Relaxed surfaces of Mg3Ni2Sn (Fd-3m)

Miller indices refer to the conventional cell with roughly a = 11.7 Å. A slab's termination, or an adsorbate's site, needn't be the most stable one. Unless it was free, the lattice is the bulk crystal's, which may come from another functional.

A (111) slab (48 Mg, 32 Ni and 16 Sn atoms), relaxed in RPBE:
96
Lattice="8.4738 0 0 0 14.6771 0 0 0 28.1577" pbc="T T F"
Sn 2.118 6.118 7.094
Mg 4.598 4.678 7.679
Mg 8.113 4.678 7.679
Mg 2.118 8.987 7.655
Mg 0.019 12.203 7.737
Mg 4.218 12.203 7.737
Mg 6.355 1.248 7.751
Mg 0.524 2.093 9.243
Mg 3.713 2.093 9.243
Ni 2.118 4.434 9.164
Mg 6.355 6.761 9.25
Ni 0.687 6.969 9.189
Ni 3.55 6.969 9.189
Mg 4.787 9.514 9.228
Mg 7.923 9.514 9.228
Ni 2.118 11.08 9.228
Mg 2.118 14.047 9.206
Ni 6.355 3.607 9.335
Ni 6.355 11.899 9.303
Ni 5.002 14.217 9.288
Ni 7.709 14.217 9.288
Sn 4.292 4.86 10.6
Sn 8.419 4.86 10.6
Sn 2.118 8.693 10.599
Sn 6.355 1.292 10.694
Sn 0.107 12.171 10.686
Sn 4.13 12.171 10.686
Ni 2.118 6.148 11.448
Ni 6.355 13.43 11.516
Mg 0.504 0.279 11.849
Mg 3.733 0.279 11.849
Mg 2.118 3.1 11.826
Mg 4.73 7.633 11.838
Mg 7.981 7.633 11.838
Mg 6.355 10.428 11.863
Ni 4.822 2.808 12.124
Ni 7.889 2.808 12.124
Ni 6.355 5.414 12.104
Ni 0.607 10.117 12.187
Ni 3.63 10.117 12.187
Ni 2.118 12.769 12.204
Mg 6.355 0.607 13.612
Mg 0.521 5.206 13.576
Mg 3.716 5.206 13.576
Mg 2.118 7.972 13.604
Mg 4.758 12.516 13.633
Mg 7.953 12.516 13.633
Sn 6.355 3.678 14.043
Sn 2.118 10.999 14.115
Mg 0.521 2.161 14.525
Mg 3.716 2.161 14.525
Mg 2.118 14.07 14.546
Mg 6.355 6.705 14.554
Mg 4.758 9.471 14.582
Mg 7.953 9.471 14.582
Ni 6.355 1.908 15.953
Ni 4.844 4.56 15.971
Ni 7.867 4.56 15.971
Ni 0.585 11.869 16.033
Ni 3.652 11.869 16.033
Ni 2.118 9.264 16.054
Mg 2.118 4.25 16.295
Mg 0.493 7.044 16.319
Mg 3.744 7.044 16.319
Mg 6.355 11.577 16.331
Mg 4.741 14.398 16.309
Mg 7.97 14.398 16.309
Ni 2.118 1.247 16.642
Ni 6.355 8.529 16.709
Sn 4.344 2.506 17.472
Sn 8.367 2.506 17.472
Sn 2.118 13.385 17.463
Sn 6.355 5.984 17.559
Sn 0.055 9.817 17.558
Sn 4.182 9.817 17.558
Ni 2.118 11.07 18.823
Ni 0.765 0.46 18.87
Ni 3.472 0.46 18.87
Ni 2.118 2.778 18.854
Ni 6.355 3.597 18.929
Mg 0.55 5.163 18.93
Mg 3.686 5.163 18.93
Mg 2.118 7.916 18.908
Mg 4.761 12.584 18.914
Mg 7.95 12.584 18.914
Mg 6.355 0.63 18.952
Ni 4.924 7.708 18.968
Ni 7.787 7.708 18.968
Ni 6.355 10.243 18.994
Mg 4.256 2.474 20.421
Mg 8.454 2.474 20.421
Mg 2.118 13.429 20.407
Mg 6.355 5.691 20.503
Mg 0.361 9.999 20.479
Mg 3.876 9.999 20.479
Sn 6.355 8.559 21.063

A (111) slab with H added as an adsorbate (1 H, 48 Mg, 32 Ni and 16 Sn atoms), relaxed in RPBE with the first 75 atoms held:
97
Lattice="8.4738 0 0 0 14.6771 0 0 0 28.1577" pbc="T T F"
Sn 2.118 6.118 5.844
Mg 4.598 4.678 6.429
Mg 8.113 4.678 6.429
Mg 2.118 8.987 6.405
Mg 6.355 1.248 6.501
Mg 0.019 12.203 6.487
Mg 4.218 12.203 6.487
Ni 2.118 4.434 7.914
Ni 0.687 6.969 7.939
Ni 3.55 6.969 7.939
Mg 0.524 2.093 7.993
Mg 3.713 2.093 7.993
Mg 6.355 6.761 8
Mg 4.787 9.514 7.978
Mg 7.923 9.514 7.978
Ni 2.118 11.08 7.978
Mg 2.118 14.047 7.956
Ni 5.002 14.217 8.038
Ni 7.709 14.217 8.038
Ni 6.355 3.607 8.085
Ni 6.355 11.899 8.053
Sn 4.292 4.86 9.35
Sn 8.419 4.86 9.35
Sn 2.118 8.693 9.349
Sn 6.355 1.292 9.444
Sn 0.107 12.171 9.436
Sn 4.13 12.171 9.436
Ni 2.118 6.148 10.198
Ni 6.355 13.43 10.266
Mg 0.504 0.279 10.599
Mg 3.733 0.279 10.599
Mg 2.118 3.1 10.576
Mg 4.73 7.633 10.588
Mg 7.981 7.633 10.588
Mg 6.355 10.428 10.613
Ni 4.822 2.808 10.874
Ni 7.889 2.808 10.874
Ni 6.355 5.414 10.854
Ni 0.607 10.117 10.937
Ni 3.63 10.117 10.937
Ni 2.118 12.769 10.954
Mg 0.521 5.206 12.326
Mg 3.716 5.206 12.326
Mg 6.355 0.607 12.362
Mg 2.118 7.972 12.354
Mg 4.758 12.516 12.383
Mg 7.953 12.516 12.383
Sn 6.355 3.678 12.793
Sn 2.118 10.999 12.865
Mg 0.521 2.161 13.275
Mg 3.716 2.161 13.275
Mg 6.355 6.705 13.304
Mg 4.758 9.471 13.332
Mg 7.953 9.471 13.332
Mg 2.118 14.07 13.296
Ni 6.355 1.908 14.703
Ni 4.844 4.56 14.721
Ni 7.867 4.56 14.721
Ni 2.118 9.264 14.804
Ni 0.585 11.869 14.783
Ni 3.652 11.869 14.783
Mg 2.118 4.25 15.045
Mg 0.493 7.044 15.069
Mg 3.744 7.044 15.069
Mg 6.355 11.577 15.081
Mg 4.741 14.398 15.059
Mg 7.97 14.398 15.059
Ni 2.118 1.247 15.392
Ni 6.355 8.529 15.459
Sn 4.344 2.506 16.222
Sn 8.367 2.506 16.222
Sn 2.118 13.385 16.213
Sn 6.355 5.984 16.309
Sn 0.055 9.817 16.308
Sn 4.182 9.817 16.308
Ni 6.355 3.622 17.644
Ni 2.118 11.047 17.561
Ni 0.768 0.458 17.696
Ni 3.469 0.458 17.696
Mg 6.355 0.617 17.697
Ni 2.118 2.779 17.68
Mg 0.557 5.175 17.676
Mg 3.68 5.175 17.676
Ni 4.924 7.709 17.717
Ni 7.787 7.709 17.717
Mg 2.118 7.923 17.654
Ni 6.355 10.242 17.744
Mg 4.765 12.58 17.66
Mg 7.945 12.58 17.66
H 2.118 1.228 18.46
Mg 2.118 13.292 19.146
Mg 4.377 2.54 19.159
Mg 8.333 2.54 19.159
Mg 6.355 5.683 19.25
Mg 0.357 10 19.228
Mg 3.879 10 19.228
Sn 6.355 8.552 19.814

A (111) slab with H added as an adsorbate (1 H, 48 Mg, 32 Ni and 16 Sn atoms), relaxed in RPBE with the first 75 atoms held:
97
Lattice="8.4738 0 0 0 14.6771 0 0 0 28.1577" pbc="T T F"
Sn 2.118 6.118 5.844
Mg 4.598 4.678 6.429
Mg 8.113 4.678 6.429
Mg 2.118 8.987 6.405
Mg 6.355 1.248 6.501
Mg 0.019 12.203 6.487
Mg 4.218 12.203 6.487
Ni 2.118 4.434 7.914
Ni 0.687 6.969 7.939
Ni 3.55 6.969 7.939
Mg 0.524 2.093 7.993
Mg 3.713 2.093 7.993
Mg 6.355 6.761 8
Mg 4.787 9.514 7.978
Mg 7.923 9.514 7.978
Ni 2.118 11.08 7.978
Mg 2.118 14.047 7.956
Ni 5.002 14.217 8.038
Ni 7.709 14.217 8.038
Ni 6.355 3.607 8.085
Ni 6.355 11.899 8.053
Sn 4.292 4.86 9.35
Sn 8.419 4.86 9.35
Sn 2.118 8.693 9.349
Sn 6.355 1.292 9.444
Sn 0.107 12.171 9.436
Sn 4.13 12.171 9.436
Ni 2.118 6.148 10.198
Ni 6.355 13.43 10.266
Mg 0.504 0.279 10.599
Mg 3.733 0.279 10.599
Mg 2.118 3.1 10.576
Mg 4.73 7.633 10.588
Mg 7.981 7.633 10.588
Mg 6.355 10.428 10.613
Ni 4.822 2.808 10.874
Ni 7.889 2.808 10.874
Ni 6.355 5.414 10.854
Ni 0.607 10.117 10.937
Ni 3.63 10.117 10.937
Ni 2.118 12.769 10.954
Mg 0.521 5.206 12.326
Mg 3.716 5.206 12.326
Mg 6.355 0.607 12.362
Mg 2.118 7.972 12.354
Mg 4.758 12.516 12.383
Mg 7.953 12.516 12.383
Sn 6.355 3.678 12.793
Sn 2.118 10.999 12.865
Mg 0.521 2.161 13.275
Mg 3.716 2.161 13.275
Mg 6.355 6.705 13.304
Mg 4.758 9.471 13.332
Mg 7.953 9.471 13.332
Mg 2.118 14.07 13.296
Ni 6.355 1.908 14.703
Ni 4.844 4.56 14.721
Ni 7.867 4.56 14.721
Ni 2.118 9.264 14.804
Ni 0.585 11.869 14.783
Ni 3.652 11.869 14.783
Mg 2.118 4.25 15.045
Mg 0.493 7.044 15.069
Mg 3.744 7.044 15.069
Mg 6.355 11.577 15.081
Mg 4.741 14.398 15.059
Mg 7.97 14.398 15.059
Ni 2.118 1.247 15.392
Ni 6.355 8.529 15.459
Sn 4.344 2.506 16.222
Sn 8.367 2.506 16.222
Sn 2.118 13.385 16.213
Sn 6.355 5.984 16.309
Sn 0.055 9.817 16.308
Sn 4.182 9.817 16.308
Ni 0.751 0.452 17.62
Ni 2.122 2.783 17.6
Mg 3.675 5.186 17.648
Ni 2.127 11.082 17.592
Mg 4.738 12.535 17.622
Mg 7.92 12.583 17.627
Ni 3.496 0.44 17.715
Mg 6.389 0.666 17.664
Ni 6.36 3.58 17.693
Mg 0.549 5.162 17.68
Ni 4.925 7.715 17.717
Ni 7.785 7.712 17.722
Mg 2.114 7.916 17.656
Ni 6.35 10.248 17.759
H 4.598 14.469 18.614
Mg 0.013 2.463 19.181
Mg 4.235 2.579 19.175
Mg 0.351 10.012 19.229
Mg 3.878 9.988 19.236
Mg 2.015 13.387 19.157
Mg 6.338 5.683 19.252
Sn 6.356 8.544 19.819

A (100) slab (24 Mg, 16 Ni and 8 Sn atoms), relaxed in RPBE with the first 33 atoms held:
48
Lattice="8.4738 0 0 0 8.4738 0 0 0 25.5979" pbc="T T F"
Mg 4.728 1.572 6.041
Mg 7.983 1.572 6.041
Mg 4.728 6.902 6.041
Mg 7.983 6.902 6.041
Mg 2.118 0 6.565
Ni 2.118 2.712 7.05
Ni 2.118 5.761 7.05
Sn 0.013 4.237 7.271
Sn 4.224 4.237 7.271
Ni 6.355 2.806 7.883
Ni 6.355 5.668 7.883
Mg 6.355 0 8.261
Mg 0.499 1.619 8.906
Mg 3.738 1.619 8.906
Mg 0.499 6.854 8.906
Mg 3.738 6.854 8.906
Mg 2.118 4.237 9.612
Ni 4.872 4.237 9.955
Ni 7.838 4.237 9.955
Sn 6.355 2.118 10.404
Sn 6.355 6.355 10.404
Ni 4.872 0 10.853
Ni 7.838 0 10.853
Mg 2.118 0 11.196
Mg 0.499 2.618 11.902
Mg 3.738 2.618 11.902
Mg 0.499 5.856 11.902
Mg 3.738 5.856 11.902
Mg 6.355 4.237 12.608
Ni 6.355 1.483 12.951
Ni 6.355 6.991 12.951
Sn 0 0 13.4
Sn 4.237 0 13.4
Ni 2.118 1.504 13.912
Ni 2.118 6.97 13.912
Mg 2.118 4.237 14.232
Mg 4.674 2.536 14.944
Mg 8.037 2.536 14.944
Mg 4.674 5.938 14.944
Mg 8.037 5.938 14.944
Mg 6.355 0 15.709
Ni 0.813 0 15.785
Ni 3.423 0 15.785
Ni 0.73 4.237 16.582
Ni 3.507 4.237 16.582
Sn 2.118 2.066 16.688
Sn 2.118 6.408 16.688
Mg 6.355 4.237 16.95

A (100) slab with H added as an adsorbate (1 H, 24 Mg, 16 Ni and 8 Sn atoms), relaxed in RPBE with the first 33 atoms held:
49
Lattice="8.4738 0 0 0 8.4738 0 0 0 25.5979" pbc="T T F"
Mg 4.728 1.572 6.041
Mg 7.983 1.572 6.041
Mg 4.728 6.902 6.041
Mg 7.983 6.902 6.041
Mg 2.118 0 6.565
Ni 2.118 2.712 7.05
Ni 2.118 5.761 7.05
Sn 0.013 4.237 7.271
Sn 4.224 4.237 7.271
Ni 6.355 2.806 7.883
Ni 6.355 5.668 7.883
Mg 6.355 0 8.261
Mg 0.499 1.619 8.906
Mg 3.738 1.619 8.906
Mg 0.499 6.854 8.906
Mg 3.738 6.854 8.906
Mg 2.118 4.237 9.612
Ni 4.872 4.237 9.955
Ni 7.838 4.237 9.955
Sn 6.355 2.118 10.404
Sn 6.355 6.355 10.404
Ni 4.872 0 10.853
Ni 7.838 0 10.853
Mg 2.118 0 11.196
Mg 0.499 2.618 11.902
Mg 3.738 2.618 11.902
Mg 0.499 5.856 11.902
Mg 3.738 5.856 11.902
Mg 6.355 4.237 12.608
Ni 6.355 1.483 12.951
Ni 6.355 6.991 12.951
Sn 0 0 13.4
Sn 4.237 0 13.4
Ni 2.137 1.495 13.91
Ni 2.137 6.979 13.91
Mg 2.113 4.237 14.227
Mg 8.05 2.541 14.933
Mg 4.663 2.557 14.914
Mg 4.663 5.918 14.915
Mg 8.05 5.932 14.934
Mg 6.403 0.001 15.698
Ni 0.868 0 15.762
Ni 3.552 0 15.864
Ni 0.716 4.237 16.587
Ni 3.506 4.237 16.565
Sn 2.125 2.069 16.661
Sn 2.124 6.404 16.661
H 4.785 8.469 16.828
Mg 6.35 4.235 16.937

A (100) slab with H added as an adsorbate (1 H, 24 Mg, 16 Ni and 8 Sn atoms), relaxed in RPBE with the first 32 atoms held:
49
Lattice="8.4738 0 0 0 8.4738 0 0 0 25.5979" pbc="T T F"
Mg 6.355 4.237 6.162
Sn 2.118 2.067 6.44
Sn 2.118 6.407 6.44
Ni 0.734 4.237 6.538
Ni 3.503 4.237 6.538
Ni 0.814 0 7.32
Ni 3.423 0 7.32
Mg 6.355 0 7.393
Mg 4.675 2.536 8.164
Mg 8.036 2.536 8.164
Mg 4.675 5.937 8.164
Mg 8.036 5.937 8.164
Mg 2.118 4.237 8.906
Ni 2.118 1.483 9.249
Ni 2.118 6.991 9.249
Sn 0 0 9.698
Sn 4.237 0 9.698
Ni 6.355 1.483 10.147
Ni 6.355 6.991 10.147
Mg 6.355 4.237 10.49
Mg 0.499 2.618 11.196
Mg 3.738 2.618 11.196
Mg 0.499 5.856 11.196
Mg 3.738 5.856 11.196
Mg 2.118 0 11.902
Ni 4.872 0 12.245
Ni 7.838 0 12.245
Sn 6.355 2.118 12.694
Sn 6.355 6.355 12.694
Ni 4.872 4.237 13.143
Ni 7.838 4.237 13.143
Mg 2.118 4.237 13.486
Mg 0.508 6.825 14.139
Mg 0.504 1.631 14.152
Mg 3.749 1.658 14.155
Mg 3.727 6.835 14.166
Mg 6.371 0 14.834
Ni 6.33 2.842 15.208
Ni 6.369 5.651 15.221
Sn 0.025 4.224 15.796
Sn 4.179 4.269 15.824
Ni 2.113 2.688 16.049
Ni 2.083 5.852 16.196
Mg 2.135 0.035 16.494
Mg 4.723 1.596 17.03
Mg 7.958 1.58 17.018
Mg 4.768 6.922 17.035
Mg 8.026 6.9 17.031
H 1.619 6.71 17.46
